Na2CdSiSeS3 (P2)

This crystal was derived from Na2CdSiSe4 (I-42m; itself a constructed crystal) by replacing 75% of the Se by S in an ordered pattern, then rearranging the S and Se atoms into a pattern of space group P2.

VASP relaxed the cell in HSE06, with PBE PAW potentials (Na_pv, Si, S, Se, Cd), a 450 eV cutoff, Gaussian smearing of 0.02 eV, 25% exact exchange screened at 0.2 1/Å, and energies, forces and stresses corrected to twice the k-points along each axis by r2SCAN's change. A copy was also relaxed with r2SCAN (VASP).

Computing times, on virtual CPUs of a shared Intel Xeon server
Method | k-points | One run
HSE06 (VASP) | 3×3×3 | 7.4 min on 16 CPUs
r2SCAN (VASP) | 4×4×4 | 5.1 min on 2 CPUs
SOGGA11-X (VASP) | 2×2×2 | 4.7 min on 4 CPUs
One run is the wall time to compute the 16-atom cell from scratch, at fixed geometry with those k-points, plus any analysis of its bands, orbitals and charges, which differs between methods. Semilocal runs correct the energies, forces and stresses of HSE06 (VASP) for a coarse k-mesh, and a single run's time leaves them out.

The formation energy's elemental references include the S8 molecule. The HSE06 k-mesh is coarse, which can put its gap about 0.05 eV off.

Band gap (eV): HSE06 gives 3.29, r2SCAN gives 2.79
Formation energy (eV/atom): HSE06 gives −0.948, r2SCAN gives −1.028
Volume per atom (Å³): HSE06 gives 21.95, r2SCAN gives 21.67
Harmonic-mean electron mass (m_e): r2SCAN gives 0.312

In HSE06 the gap is direct in this ordered cell; the valence edge is mainly S p and Se p. SOGGA11-X typically makes a semiconductor's gap 1.6 eV too wide. The hybrid SOGGA11-X in the program VASP disagrees on the band gap, giving 5.19 eV.

At 0 K, the machine-learned potential PET-OMat-S finds a vibration that is very soft or unstable.

The crystal is monoclinic (P2). Its primitive cell in POSCAR format:
Na2CdSiSeS3
1.0
-0.0043 -0.0817 -6.5076
-0.042 7.4782 -0.0938
7.2164 0.0383 -0.1784
Na Si S Se Cd
4 2 6 2 2
Direct
0.0061 0.9843 0.5152
0.5061 0.4767 0.0152
0.0061 0.5656 0.0152
0.5061 0.9599 0.5152
0.5061 0.9828 0.0152
0.0061 0.4995 0.5152
0.6978 0.1442 0.8376
0.2162 0.658 0.3553
0.3145 0.1442 0.1929
0.7961 0.658 0.6752
0.7127 0.827 0.1749
0.2996 0.827 0.8556
0.2006 0.3241 0.7031
0.8117 0.3241 0.3274
0.0061 0.0258 0.0152
0.5061 0.4803 0.5152